Relaxed crystal structures

La4B6O15 (C2/c), relaxed in LDA:
{"group": "C2/c", "cell": {"a": 12.044, "b": 4.421, "c": 19.484, "beta": 97.4}, "sites": [["La", "8f", 0.1232, 0.2119, 0.0942], ["La", "8f", 0.1415, 0.2127, 0.3039], ["B", "8f", 0.0601, 0.2794, 0.6943], ["B", "8f", 0.104, 0.293, 0.9108], ["B", "8f", 0.1731, 0.1969, 0.4727], ["O", "4e", 0, 0.8493, 0.25], ["O", "8f", 0.0033, 0.182, 0.6248], ["O", "8f", 0.0583, 0.3978, 0.1958], ["O", "8f", 0.0916, 0.3866, 0.432], ["O", "8f", 0.1309, 0.1082, 0.9728], ["O", "8f", 0.1707, 0.147, 0.7012], ["O", "8f", 0.1862, 0.2725, 0.8633], ["O", "8f", 0.2092, 0.2866, 0.5468]]}

La2O3 (R-3), relaxed in r2SCAN:
{"group": "R-3", "cell": {"a": 10.281, "c": 12.11}, "sites": [["La", "18f", 0.0363, 0.2651, 0.2121], ["La", "3a", 0, 0, 0], ["La", "3b", 0, 0, 0.5], ["O", "18f", 0.0281, 0.187, 0.8681], ["O", "18f", 0.0287, 0.2213, 0.4051]]}
